Relaxed point defects in In8Te12S3 (C2/c)

Each is one defect in a periodic cell, named by the atoms that it adds and removes. Nearby atoms may have rearranged, and its site needn't be the most stable one. Unless it was free, the lattice is the bulk crystal's, which may come from another functional.

One interstitial In atom (In33S12Te48, charge +3), loosely relaxed in r2SCAN+rVV10:
93
Lattice="-14.4234 0 -0.028 0 14.45 0 -6.9242 7.225 -14.2768" pbc="T T T"
Te -14.111 12.871 -14.132
S -17.822 14.506 -14.097
Te -6.914 20.227 -14.073
S -10.652 7.277 -14.045
Te -6.877 16.711 -13.954
Te -14.206 9.531 -13.936
In -8.984 13.134 -13.157
In -11.629 16.007 -13.201
Te -17.653 18.163 -13.071
In -16.014 20.625 -13.021
In -18.962 8.67 -12.886
Te -10.734 10.914 -12.894
In -19.3 12.78 -12.916
In -12.088 19.99 -12.796
In -15.258 16.798 -12.272
In -8.502 9.374 -12.087
Te -17.483 10.894 -12.069
Te -10.208 18.102 -12.097
In -18.373 16.389 -11.051
Te -12.044 14.283 -10.852
Te -19.522 6.997 -10.753
Te -5.92 14.426 -10.754
Te -9.247 7.072 -10.686
Te -12.449 7.44 -10.707
Te -15.49 7.542 -10.664
Te -16.158 14.532 -10.724
Te -9.161 14.569 -10.697
S -7.197 10.895 -10.565
S -14.141 18.173 -10.587
In -5.7 9.286 -9.323
In -12.747 16.546 -9.296
Te -11.086 10.786 -8.938
In -16.133 5.573 -8.778
In -8.924 12.451 -8.774
Te -18.17 18.062 -8.775
Te -17.795 10.847 -8.708
Te -10.457 18.06 -8.606
In -12.228 5.837 -8.392
In -9.47 8.629 -8.377
In -5.039 13.127 -8.358
In -16.499 15.868 -8.223
S -17.755 7.142 -7.48
Te -14.237 9.478 -7.495
Te -6.995 16.669 -7.469
S -10.493 14.291 -7.416
Te -7.043 5.69 -7.314
Te -14.27 12.84 -7.285
Te -7.057 8.646 -6.902
Te -14.093 15.841 -6.875
Te -14.307 4.971 -6.801
S -10.767 7.135 -6.832
S -3.577 14.438 -6.838
Te -7.097 12.25 -6.732
In -16.336 8.522 -5.966
In -9.081 15.692 -5.934
In -4.62 5.748 -5.818
In -11.858 13.003 -5.816
Te -3.662 10.752 -5.695
Te -10.786 3.521 -5.634
In -12.368 8.711 -5.623
In -5.124 16.134 -5.514
Te -10.464 10.69 -4.983
In -8.515 5.1 -4.939
In -15.861 12.344 -4.946
Te -3.172 3.543 -4.838
S -7.11 3.564 -3.572
Te -13.035 6.916 -3.583
Te -16.016 7.054 -3.585
Te -9.032 7.425 -3.554
Te -4.892 7.445 -3.624
Te -5.729 14.2 -3.553
Te -12.191 14.647 -3.611
S -14.467 10.793 -3.547
Te -8.689 14.254 -3.534
Te -1.963 14.671 -3.539
In -5.739 5.169 -2.27
Te -11.154 3.625 -2.177
In -13.072 12.406 -2.245
Te -10.661 10.78 -2.108
Te -3.942 10.872 -2.081
In -1.822 9.177 -1.673
Te -3.458 3.564 -1.626
In -9.231 1.768 -1.546
In -9.604 5.788 -1.401
In -12.383 8.565 -1.404
In -5.239 1.344 -1.288
In -2.412 13.06 -1.327
Te -14.378 4.937 -0.411
S -3.387 7.329 -0.4
Te -7.146 8.596 -0.319
Te -7.163 12.234 -0.333
Te -14.438 1.528 -0.15
S -10.712 14.512 -0.239

One interstitial In atom (In33S12Te48, charge -3), relaxed in r2SCAN+rVV10:
93
Lattice="-14.4234 0 -0.028 0 14.45 0 -6.9242 7.225 -14.2768" pbc="T T T"
S -17.774 14.464 -14.05
Te -6.965 20.262 -14.142
S -10.809 21.52 -13.982
Te -14.231 9.568 -13.908
Te -6.937 16.695 -13.915
In -15.326 17.115 -13.061
In -11.627 15.684 -12.984
In -19.015 8.803 -12.854
In -8.865 13.117 -12.911
In -16.58 20.358 -12.827
Te -10.692 10.869 -12.702
In -19.313 12.875 -12.725
In -12.351 19.798 -12.584
Te -18.804 18.765 -12.459
Te -10.325 17.983 -12.103
In -8.41 9.304 -12.009
Te -17.462 10.957 -12.026
In -17.482 16.351 -11.5
Te -12.429 13.989 -10.988
Te -5.437 14.855 -10.784
Te -19.512 7.149 -10.677
Te -12.581 7.423 -10.688
Te -15.605 7.474 -10.659
S -7.113 10.963 -10.667
Te -8.759 14.726 -10.705
S -14.175 18.233 -10.725
Te -9.222 7.039 -10.628
Te -15.893 14.368 -10.106
In -13.399 16.166 -9.578
Te -11.018 10.872 -9.465
In -5.629 9.475 -9.289
Te -18.084 17.973 -8.988
In -15.966 5.295 -8.911
In -9.033 12.707 -8.858
Te -10.64 17.855 -8.821
Te -17.739 10.997 -8.597
In -12.213 5.7 -8.46
In -9.56 8.747 -8.373
In -5.006 13.338 -8.432
In -16.688 15.853 -7.882
S -17.62 7.119 -7.541
Te -14.186 9.503 -7.487
S -10.593 14.357 -7.475
Te -6.967 16.648 -7.484
Te -7.025 5.748 -7.364
Te -14.245 12.952 -7.23
S -10.82 7.14 -6.932
Te -7.081 8.701 -6.942
Te -7.122 12.274 -6.909
Te -14.281 4.992 -6.753
Te -14.083 15.928 -6.783
S -3.746 14.38 -6.545
In -4.528 5.72 -5.971
In -16.291 8.518 -5.997
In -9.099 15.681 -6.015
In -11.788 12.881 -5.867
Te -10.77 3.515 -5.823
In -12.265 8.846 -5.607
Te -3.566 10.81 -5.612
Te -10.211 10.672 -5.51
In -5.255 16.209 -5.352
In -8.535 5.097 -5.025
Te -3.168 3.519 -4.944
In -15.703 12.364 -4.843
S -7.114 3.528 -3.669
Te -4.861 7.346 -3.711
Te -15.876 7.049 -3.604
Te -9.133 7.423 -3.641
Te -12.082 14.56 -3.626
Te -12.91 7.044 -3.531
S -14.278 10.812 -3.538
Te -5.891 14.218 -3.453
Te -8.923 14.289 -3.525
Te -1.844 14.721 -3.5
In -5.6 5.029 -2.372
Te -11.154 3.667 -2.173
Te -3.897 10.809 -2.14
In -12.798 12.279 -2.135
Te -10.517 10.721 -1.724
In -9.279 1.804 -1.476
In -1.938 8.964 -1.523
Te -3.43 3.46 -1.42
In -9.596 5.822 -1.433
In -2.458 13.061 -1.35
In -12.303 8.688 -1.264
In -5.245 1.287 -1.19
Te -6.786 8.456 -0.658
Te -14.32 4.974 -0.297
S -3.33 7.131 -0.31
S -10.8 0.178 -0.201
Te -14.472 1.573 -0.174
Te -7.463 12.331 -0.173
Te -7.122 5.631 -0.016

One interstitial In atom (In33S12Te48, charge +2, atomic moments summing to 0.6 μB), relaxed in r2SCAN+rVV10:
93
Lattice="-14.4234 0 -0.028 0 14.45 0 -6.9242 7.225 -14.2768" pbc="T T T"
Te -14.109 12.948 -14.132
Te -6.901 20.239 -14.06
S -10.616 7.296 -14.038
S -17.865 14.522 -14.038
Te -14.188 9.531 -13.945
Te -6.88 16.705 -13.9
In -15.928 20.683 -13.152
In -8.991 13.117 -13.147
In -11.634 15.99 -13.146
Te -17.635 18.357 -13.124
In -18.92 8.696 -12.925
Te -10.729 10.894 -12.893
In -19.339 12.763 -12.847
In -12.038 20.015 -12.765
In -15.364 16.822 -12.251
In -8.512 9.324 -12.076
Te -17.465 10.909 -12.06
Te -10.193 18.093 -12.077
In -18.577 16.351 -11.254
Te -19.367 7 -10.775
Te -12.083 14.278 -10.839
Te -16.198 14.536 -10.78
Te -9.17 7.018 -10.673
Te -12.556 7.441 -10.699
Te -15.543 7.505 -10.687
Te -9.146 14.512 -10.676
S -7.201 10.835 -10.555
Te -6 14.251 -10.628
S -14.149 18.187 -10.608
In -5.684 9.248 -9.328
In -12.793 16.539 -9.307
Te -11.105 10.756 -9.065
Te -18.209 18.071 -8.867
In -16.135 5.497 -8.797
Te -17.777 10.803 -8.672
In -8.964 12.418 -8.741
Te -10.484 18.056 -8.621
In -12.246 5.842 -8.392
In -9.491 8.619 -8.418
In -5.064 13.027 -8.266
In -16.585 15.863 -8.32
S -17.727 7.12 -7.477
Te -14.213 9.468 -7.482
Te -6.994 16.636 -7.483
S -10.51 14.28 -7.417
Te -7.058 5.699 -7.301
Te -14.278 12.851 -7.286
Te -7.075 8.647 -6.912
Te -14.176 15.843 -6.91
Te -14.317 4.964 -6.792
S -10.769 7.135 -6.844
S -3.574 14.41 -6.839
Te -7.149 12.139 -6.683
In -16.298 8.477 -5.96
In -9.091 15.693 -5.956
In -4.619 5.731 -5.839
In -11.86 12.977 -5.81
Te -3.623 10.714 -5.658
Te -10.798 3.523 -5.649
In -12.317 8.757 -5.617
In -5.105 16.109 -5.551
Te -10.439 10.712 -4.952
Te -3.182 3.532 -4.855
In -8.544 5.119 -4.929
In -15.83 12.336 -4.93
S -7.147 3.582 -3.552
Te -15.96 7.044 -3.558
Te -12.983 6.966 -3.557
Te -4.888 7.431 -3.638
Te -5.73 14.211 -3.563
Te -12.185 14.659 -3.624
Te -9.072 7.447 -3.545
S -14.431 10.803 -3.511
Te -8.694 14.281 -3.543
Te -1.945 14.672 -3.54
In -5.749 5.179 -2.261
Te -11.156 3.678 -2.176
In -13.031 12.427 -2.22
Te -3.912 10.873 -2.088
Te -10.617 10.835 -1.956
In -1.799 9.175 -1.654
In -9.177 1.868 -1.611
Te -3.464 3.565 -1.625
In -9.625 5.838 -1.36
In -12.372 8.616 -1.357
In -5.224 1.333 -1.29
In -2.393 13.067 -1.326
Te -14.373 4.933 -0.397
S -3.391 7.334 -0.377
Te -7.035 12.267 -0.388
S -10.664 0.158 -0.312
Te -7.139 8.675 -0.292
Te -14.424 1.539 -0.145

One interstitial In atom (In33S12Te48, charge -2, atomic moments summing to 0.6 μB), relaxed in r2SCAN+rVV10:
93
Lattice="-14.4234 0 -0.028 0 14.45 0 -6.9242 7.225 -14.2768" pbc="T T T"
Te -14.059 12.845 -14.287
Te -6.998 20.248 -14.16
S -17.818 14.441 -14.037
S -10.856 21.491 -13.981
Te -14.24 9.568 -13.916
Te -6.981 16.682 -13.927
In -15.419 17.094 -13.128
In -8.897 13.098 -12.975
In -11.716 15.763 -12.998
In -19.055 8.759 -12.852
In -16.613 20.329 -12.798
Te -10.718 10.873 -12.718
In -19.342 12.833 -12.729
Te -18.868 18.729 -12.452
In -12.434 19.742 -12.509
Te -10.305 18.022 -12.164
Te -17.492 10.911 -12.055
In -8.432 9.32 -12.026
In -17.549 16.373 -11.484
Te -12.426 14.204 -10.801
Te -5.55 14.768 -10.753
Te -5.22 7.124 -10.654
Te -15.582 7.476 -10.676
Te -12.504 7.451 -10.693
S -7.141 10.974 -10.666
Te -8.865 14.71 -10.739
S -14.166 18.233 -10.715
Te -9.278 7.083 -10.604
Te -16.033 14.177 -10.393
Te -11.021 10.898 -9.445
In -12.911 16.556 -9.387
In -5.665 9.466 -9.297
In -15.949 5.326 -8.908
Te -17.989 17.893 -8.942
In -8.991 12.684 -8.841
Te -10.506 18.028 -8.718
Te -17.745 10.934 -8.628
In -12.216 5.845 -8.381
In -4.971 13.275 -8.435
In -9.557 8.797 -8.324
In -16.54 15.695 -8.107
S -17.619 7.103 -7.56
Te -14.169 9.503 -7.489
S -10.532 14.386 -7.46
Te -6.943 16.657 -7.483
Te -7.022 5.757 -7.345
Te -14.203 12.885 -7.262
S -10.799 7.207 -6.856
Te -7.067 8.707 -6.924
Te -7.099 12.288 -6.88
Te -14.054 15.871 -6.843
Te -14.265 4.992 -6.748
S -3.646 14.375 -6.64
In -4.514 5.72 -5.96
In -16.289 8.504 -6.013
In -9.055 15.707 -5.974
In -11.751 12.904 -5.872
Te -10.749 3.547 -5.733
Te -3.558 10.793 -5.629
In -12.289 8.928 -5.534
Te -10.186 10.697 -5.48
In -5.155 16.173 -5.422
In -8.488 5.129 -4.976
Te -3.133 3.529 -4.943
In -15.692 12.349 -4.862
S -7.095 3.528 -3.661
Te -4.874 7.349 -3.712
Te -15.884 7.042 -3.612
Te -9.143 7.437 -3.6
S -14.236 10.8 -3.585
Te -12.067 14.548 -3.624
Te -12.922 7.04 -3.536
Te -5.861 14.223 -3.493
Te -8.876 14.269 -3.521
Te -1.856 14.696 -3.512
In -5.598 5.031 -2.37
Te -11.142 3.641 -2.214
Te -3.908 10.803 -2.192
In -12.801 12.272 -2.137
Te -10.536 10.689 -1.695
In -9.3 1.753 -1.452
In -1.992 8.934 -1.521
Te -3.436 3.454 -1.434
In -9.619 5.809 -1.414
In -12.341 8.667 -1.256
In -2.5 13.053 -1.348
In -5.252 1.277 -1.196
Te -6.824 8.454 -0.685
Te -14.34 4.96 -0.329
S -3.417 7.145 -0.284
S -10.832 0.133 -0.195
Te -0.084 1.548 -0.158
Te -7.486 12.347 -0.161

One interstitial Te atom (In32S12Te49, charge +2), loosely relaxed in r2SCAN+rVV10:
93
Lattice="-14.4234 0 -0.028 0 14.45 0 -6.9242 7.225 -14.2768" pbc="T T T"
S -10.565 7.231 -14.068
Te -14.124 12.97 -14.076
S -17.88 14.365 -13.964
Te -6.995 16.768 -13.965
Te -14.128 9.413 -13.909
In -18.965 8.596 -13.084
In -8.894 13.214 -13.101
In -16.099 20.308 -13.079
Te -10.672 10.974 -12.951
In -11.708 15.909 -12.962
Te -17.861 18.06 -12.752
In -12.089 20.025 -12.84
In -19.384 12.621 -12.729
In -8.408 9.454 -12.24
Te -17.487 10.71 -12.091
In -15.57 16.458 -12.05
Te -10.265 18.124 -12.062
Te -7.578 5.597 -10.978
S -6.991 10.902 -10.779
Te -12.051 14.255 -10.765
Te -8.414 14.7 -10.758
Te -19.519 6.99 -10.713
Te -15.593 7.36 -10.714
Te -12.748 7.405 -10.723
Te -16.305 14.152 -10.712
Te -5.46 14.624 -10.746
S -14.247 18.048 -10.668
Te -9.377 7.592 -10.338
Te -10.896 10.812 -9.419
Te -18.167 18.015 -9.393
In -5.801 9.372 -9.254
In -12.788 16.52 -9.347
In -8.983 12.733 -8.818
In -16.193 5.371 -8.737
Te -17.801 10.764 -8.682
Te -10.538 18.14 -8.602
In -16.665 15.822 -8.526
In -5.033 13.098 -8.424
In -12.286 5.94 -8.314
In -9.628 9.167 -7.576
Te -14.235 9.401 -7.575
S -17.765 7.074 -7.465
S -10.464 14.442 -7.518
Te -6.956 16.779 -7.468
Te -14.246 12.921 -7.422
Te -7.086 5.595 -7.193
Te -14.266 15.873 -6.991
S -3.555 14.409 -6.901
Te -14.343 4.909 -6.77
Te -6.981 8.587 -6.82
Te -7.127 12.297 -6.828
S -10.941 7.259 -6.705
In -16.313 8.469 -5.993
In -11.784 12.969 -6.02
In -9.041 15.764 -5.941
In -4.622 5.71 -5.769
Te -3.594 10.751 -5.672
Te -10.831 3.528 -5.641
In -5.041 16.058 -5.594
In -12.565 9.035 -5.413
Te -10.35 10.73 -5.116
In -15.704 12.312 -5.045
Te -3.15 3.507 -4.935
In -8.596 5.106 -4.82
S -14.237 10.712 -3.76
Te -12.005 14.548 -3.724
Te -15.88 7.009 -3.595
Te -5.002 7.411 -3.605
Te -8.702 14.241 -3.587
Te -5.723 14.208 -3.574
Te -1.806 14.62 -3.605
S -7.204 3.542 -3.466
Te -12.918 6.965 -3.543
Te -9.268 7.419 -3.483
In -12.818 12.264 -2.398
In -5.796 5.157 -2.2
Te -3.901 10.834 -2.221
Te -11.133 3.552 -2.117
In -9.095 1.789 -1.586
Te -3.446 3.594 -1.632
In -1.985 8.97 -1.599
Te -10.634 10.672 -1.437
In -2.395 13.009 -1.436
In -5.169 1.33 -1.307
In -9.642 5.749 -1.29
In -12.422 8.452 -1.206
Te -14.35 4.995 -0.407
Te -7.113 12.147 -0.384
Te -14.435 1.39 -0.278
S -3.472 7.31 -0.297
S -10.632 14.427 -0.299
Te -7.208 8.707 -0.178
Te -14.323 12.818 -0.087

One interstitial Te atom (In32S12Te49, charge +4), loosely relaxed in r2SCAN+rVV10:
93
Lattice="-14.4234 0 -0.028 0 14.45 0 -6.9242 7.225 -14.2768" pbc="T T T"
Te -14.121 12.957 -14.107
S -17.765 14.468 -14.067
Te -6.902 20.228 -14.018
S -10.743 7.149 -13.864
Te -14.23 9.605 -13.923
Te -6.825 16.67 -13.81
In -16.114 20.536 -13.119
In -18.989 8.597 -12.877
In -8.882 13.036 -12.896
In -11.714 15.713 -12.901
Te -17.814 18.253 -12.925
In -19.381 12.952 -12.79
Te -10.741 10.881 -12.64
Te -10.191 18.043 -12.472
In -12.443 19.673 -12.484
In -15.607 16.623 -12.171
In -8.474 9.255 -12.054
Te -17.517 10.922 -12.064
Te -15.427 7.589 -10.867
Te -5.244 6.907 -10.78
S -14.151 18.168 -10.752
Te -12.327 7.416 -10.708
S -7.139 10.847 -10.703
Te -16.301 14.377 -10.719
Te -5.572 14.729 -10.672
Te -9.286 7.011 -10.579
Te -12.08 14.285 -10.587
Te -8.534 14.672 -10.63
In -5.77 9.239 -9.431
Te -11.011 10.942 -9.251
Te -18.158 18.155 -9.309
Te -17.804 10.837 -9.235
In -12.81 16.606 -9.248
In -16.077 5.572 -9.099
In -9.079 12.796 -8.559
Te -10.577 18.179 -8.463
In -9.534 8.77 -8.368
In -5.066 13.099 -8.434
In -16.73 15.892 -8.446
In -12.224 6.031 -8.232
S -17.703 7.23 -7.726
Te -14.17 9.63 -7.497
Te -7.043 16.663 -7.474
Te -7.189 5.769 -7.408
S -10.561 14.5 -7.292
Te -14.32 12.998 -7.238
Te -7.055 8.703 -6.974
In -4.479 5.216 -6.87
S -3.614 14.441 -6.884
Te -14.343 15.961 -6.924
Te -14.463 5.175 -6.847
Te -7.064 12.128 -6.786
S -10.801 7.383 -6.725
In -15.935 7.954 -6.166
Te -3.3 10.459 -5.822
In -9.072 15.826 -5.784
In -11.896 13.15 -5.678
In -5.111 16.176 -5.571
In -12.346 9.104 -5.475
Te -10.787 3.662 -5.44
In -8.409 5.236 -4.904
Te -10.383 10.937 -4.872
Te -3.305 3.747 -4.85
In -15.716 12.289 -4.847
Te -4.572 7.035 -3.962
Te -5.175 9.845 -3.862
S -7.126 3.601 -3.545
Te -15.714 6.96 -3.516
Te -12.817 7.061 -3.543
Te -8.985 7.57 -3.549
S -14.365 10.767 -3.455
Te -8.538 14.247 -3.53
Te -5.543 14.252 -3.53
Te -2.246 14.569 -3.548
Te -12.539 14.774 -3.547
Te -11.078 3.664 -2.252
In -5.704 5.082 -2.155
In -13.001 12.438 -2.175
In -9.133 1.79 -1.632
Te -10.623 10.923 -1.631
In -9.553 5.87 -1.455
In -1.807 8.785 -1.371
Te -3.481 3.529 -1.298
In -12.303 8.642 -1.261
Te -3.863 10.715 -1.284
In -2.378 13.182 -1.171
In -5.222 1.259 -1.103
Te -7.134 12.334 -0.416
S -10.706 0.176 -0.303
Te -14.357 4.926 -0.328
Te -14.458 1.524 -0.16
S -3.411 7.121 -0.204
Te -7.154 8.696 -0.191

One interstitial Te atom (In32S12Te49, charge -2), relaxed in r2SCAN+rVV10:
93
Lattice="-14.4234 0 -0.028 0 14.45 0 -6.9242 7.225 -14.2768" pbc="T T T"
Te -14.131 12.963 -14.12
S -17.869 14.41 -14.07
Te -6.943 20.183 -14.092
S -10.689 7.145 -14.031
Te -14.201 9.441 -13.927
Te -6.994 16.629 -13.892
In -8.922 13.097 -13.059
In -11.718 15.9 -12.971
In -16.141 20.342 -12.954
In -18.94 8.651 -12.883
Te -10.685 10.862 -12.829
In -19.346 12.724 -12.785
In -12.166 19.807 -12.774
Te -17.891 18.087 -12.711
In -8.412 9.284 -12.067
Te -17.438 10.855 -12.115
In -15.591 16.509 -12.05
Te -10.171 18.035 -12.099
Te -19.562 6.993 -10.764
Te -12.098 14.213 -10.764
Te -5.52 14.649 -10.765
Te -9.249 7.022 -10.662
Te -15.524 7.449 -10.708
Te -12.48 7.361 -10.736
S -7.044 10.834 -10.699
Te -16.336 14.242 -10.651
Te -8.502 14.635 -10.749
S -14.144 18.046 -10.731
Te -6.997 18.183 -10.7
Te -18.07 18.158 -9.4
In -5.638 9.295 -9.332
Te -10.986 10.877 -9.313
In -12.797 16.483 -9.34
In -16.174 5.567 -8.706
Te -17.747 10.869 -8.678
In -9.087 12.772 -8.69
Te -10.524 18.057 -8.616
In -9.481 8.723 -8.425
In -5.044 13.144 -8.441
In -16.733 15.922 -8.431
In -12.244 5.859 -8.344
Te -7.02 17.05 -8.154
Te -14.214 9.459 -7.52
Te -7.085 5.707 -7.359
S -17.747 7.199 -7.431
S -10.43 14.511 -7.351
Te -14.224 12.993 -7.312
Te -14.275 15.933 -6.958
S -10.793 7.256 -6.87
Te -7.079 8.707 -6.942
S -3.732 14.56 -6.883
Te -14.317 4.961 -6.756
Te -7.124 12.352 -6.807
In -8.6 15.736 -5.975
In -16.287 8.552 -5.926
In -4.653 5.747 -5.845
In -11.773 13.089 -5.81
Te -10.704 3.435 -5.681
Te -3.583 10.82 -5.669
In -5.552 16.207 -5.689
In -12.291 8.965 -5.618
Te -3.35 3.451 -5.059
In -8.557 5.153 -4.962
Te -10.369 10.832 -5.018
In -15.721 12.393 -4.952
S -7.169 3.622 -3.562
Te -15.832 7.002 -3.618
Te -12.865 7.02 -3.624
Te -4.998 7.418 -3.634
S -14.36 10.821 -3.588
Te -12.251 14.663 -3.578
Te -9.256 7.43 -3.542
Te -8.581 14.16 -3.49
Te -5.684 14.175 -3.541
Te -2.107 14.653 -3.548
Te -11.083 3.54 -2.168
In -5.743 5.15 -2.231
Te -3.899 10.779 -2.158
In -12.955 12.363 -2.222
In -1.963 8.914 -1.551
In -9.217 1.616 -1.518
Te -3.495 3.519 -1.548
Te -10.698 10.789 -1.45
In -9.618 5.739 -1.357
In -5.241 1.265 -1.253
In -12.44 8.541 -1.283
In -2.425 12.984 -1.347
Te -14.353 4.929 -0.401
Te -7.221 12.145 -0.351
S -3.486 7.218 -0.271
Te -14.422 1.476 -0.182
Te -7.24 8.705 -0.182
S -10.716 14.432 -0.191

One interstitial Te atom (In32S12Te49, charge -4), loosely relaxed in r2SCAN+rVV10:
93
Lattice="-14.4234 0 -0.028 0 14.45 0 -6.9242 7.225 -14.2768" pbc="T T T"
Te -21.274 20.08 -14.205
Te -14.106 13.025 -14.147
S -17.82 14.402 -14.064
S -10.64 21.576 -14.108
Te -14.129 9.385 -13.933
Te -6.911 16.715 -13.938
In -8.947 13.057 -13.047
Te -10.667 10.827 -12.939
In -19.328 12.701 -12.859
In -11.772 15.894 -12.899
In -16.309 20.161 -12.946
In -18.949 8.592 -12.824
In -12.141 19.856 -12.842
Te -18.049 18.141 -12.29
In -8.444 9.292 -12.09
Te -17.448 10.825 -12.116
Te -10.214 18.041 -12.095
In -15.76 16.648 -11.988
Te -15.512 7.405 -10.804
Te -12.35 14.211 -10.758
Te -8.32 14.656 -10.842
Te -5.298 14.652 -10.777
Te -5.194 6.947 -10.683
Te -12.407 7.35 -10.748
S -7.032 10.839 -10.748
Te -6.996 18.153 -10.685
Te -9.265 7.082 -10.579
S -14.258 18.089 -10.589
Te -16.503 14.354 -10.543
Te -11.029 10.923 -9.45
In -5.67 9.295 -9.344
In -12.83 16.51 -9.318
In -9.112 12.814 -8.858
In -16.056 5.564 -8.786
Te -17.764 10.86 -8.674
Te -18.147 18.262 -8.673
Te -10.531 18.062 -8.626
In -5.032 13.143 -8.418
In -12.222 5.879 -8.322
In -9.572 8.872 -8.287
In -16.763 15.945 -8.213
Te -7.012 17.05 -8.139
S -17.665 7.245 -7.456
Te -14.166 9.465 -7.532
S -10.429 14.556 -7.479
Te -7.083 5.716 -7.358
Te -14.201 12.978 -7.366
Te -7.057 8.687 -6.939
Te -7.191 12.399 -6.897
Te -14.234 15.914 -6.907
S -10.822 7.267 -6.834
S -3.777 14.495 -6.767
Te -14.291 5.015 -6.722
In -4.512 5.607 -6.018
In -11.685 12.997 -6
In -8.633 15.715 -6.018
In -16.25 8.583 -5.939
Te -10.694 3.458 -5.691
Te -3.56 10.848 -5.658
In -5.631 16.138 -5.568
In -12.328 9.044 -5.494
Te -10.168 10.749 -5.535
In -8.546 5.184 -4.967
In -15.658 12.383 -4.994
Te -3.369 3.327 -4.858
Te -4.878 7.336 -3.762
S -14.211 10.81 -3.717
Te -12.023 14.564 -3.698
S -7.184 3.637 -3.551
Te -15.859 7.03 -3.603
Te -9.162 7.481 -3.563
Te -12.891 7.068 -3.545
Te -5.868 14.078 -3.501
Te -8.83 14.171 -3.49
Te -1.762 14.669 -3.54
In -12.754 12.269 -2.281
Te -11.063 3.577 -2.164
In -5.733 5.181 -2.25
Te -3.848 10.792 -2.203
Te -10.519 10.736 -1.829
Te -3.475 3.479 -1.734
In -1.96 8.903 -1.492
In -9.22 1.648 -1.439
In -9.572 5.784 -1.404
In -2.343 12.986 -1.422
In -5.214 1.238 -1.338
In -12.25 8.696 -1.262
Te -14.371 4.977 -0.43
Te -7.275 12.082 -0.315
Te -14.396 1.406 -0.165
S -3.507 7.255 -0.229
S -10.73 14.433 -0.183
Te -7.294 8.82 -0.102

One interstitial Te atom (In32S12Te49, charge +3, atomic moments summing to 0.6 μB), relaxed in r2SCAN+rVV10:
93
Lattice="-14.4234 0 -0.028 0 14.45 0 -6.9242 7.225 -14.2768" pbc="T T T"
Te -14.153 12.909 -14.096
S -17.798 14.45 -14.122
Te -6.884 20.244 -14.022
S -10.724 7.08 -13.863
Te -14.248 9.566 -13.947
Te -6.844 16.655 -13.864
In -16.131 20.494 -13.099
In -18.937 8.677 -12.899
In -8.873 13.026 -12.867
Te -17.839 18.222 -12.943
In -19.347 12.85 -12.827
In -11.714 15.686 -12.845
Te -10.705 10.851 -12.597
In -12.421 19.627 -12.491
Te -10.183 17.993 -12.373
In -15.617 16.631 -12.156
Te -17.448 10.93 -12.081
In -8.396 9.251 -12.029
Te -19.562 6.979 -10.813
Te -15.424 7.569 -10.846
S -14.139 18.152 -10.77
Te -12.373 7.382 -10.715
S -7.056 10.859 -10.7
Te -16.475 14.437 -10.677
Te -8.376 14.689 -10.664
Te -5.387 14.718 -10.713
Te -9.241 6.993 -10.618
Te -12.299 14.2 -10.616
In -5.627 9.304 -9.404
Te -10.955 10.932 -9.254
In -12.78 16.579 -9.3
Te -18.127 18.252 -9.276
Te -17.718 10.928 -9.008
In -16.055 5.669 -8.934
In -9.048 12.841 -8.627
Te -10.523 18.121 -8.531
In -9.473 8.741 -8.425
In -5.042 13.172 -8.368
In -16.742 15.992 -8.375
In -12.204 5.943 -8.271
S -17.669 7.287 -7.627
Te -14.141 9.533 -7.536
Te -7.021 16.664 -7.474
Te -7.14 5.789 -7.421
Te -14.296 13.06 -7.308
S -10.552 14.491 -7.322
Te -7.021 8.739 -6.989
Te -14.308 16.036 -6.949
Te -14.375 5.043 -6.822
In -4.447 5.266 -6.796
S -10.721 7.298 -6.795
Te -7.086 12.166 -6.792
S -3.642 14.562 -6.823
In -16.212 8.513 -6.029
Te -3.524 10.783 -5.882
In -9.053 15.781 -5.801
In -11.909 13.132 -5.72
In -12.272 8.969 -5.6
Te -10.748 3.631 -5.481
In -5.187 16.307 -5.451
In -15.735 12.368 -4.962
In -8.38 5.197 -4.942
Te -10.426 10.901 -4.889
Te -3.248 3.753 -4.826
Te -4.638 7.036 -3.889
S -7.061 3.556 -3.608
Te -15.795 7.048 -3.619
Te -12.889 7.048 -3.6
Te -8.927 7.523 -3.558
Te -5.491 9.68 -3.6
Te -8.513 14.215 -3.553
Te -12.594 14.763 -3.591
S -14.495 10.83 -3.482
Te -5.458 14.24 -3.532
Te -2.245 14.594 -3.519
Te -11.057 3.627 -2.299
In -13.051 12.423 -2.217
In -5.702 5.013 -2.117
Te -10.662 10.902 -1.677
In -9.172 1.696 -1.632
In -9.567 5.838 -1.466
In -1.874 8.742 -1.363
Te -3.477 3.482 -1.267
In -12.34 8.614 -1.329
Te -3.93 10.67 -1.313
In -2.37 13.106 -1.187
In -5.223 1.195 -1.075
Te -14.378 4.933 -0.354
Te -7.148 12.318 -0.407
S -10.726 14.576 -0.299
Te -14.433 1.539 -0.168
S -3.437 7.082 -0.173
Te -7.168 8.65 -0.149
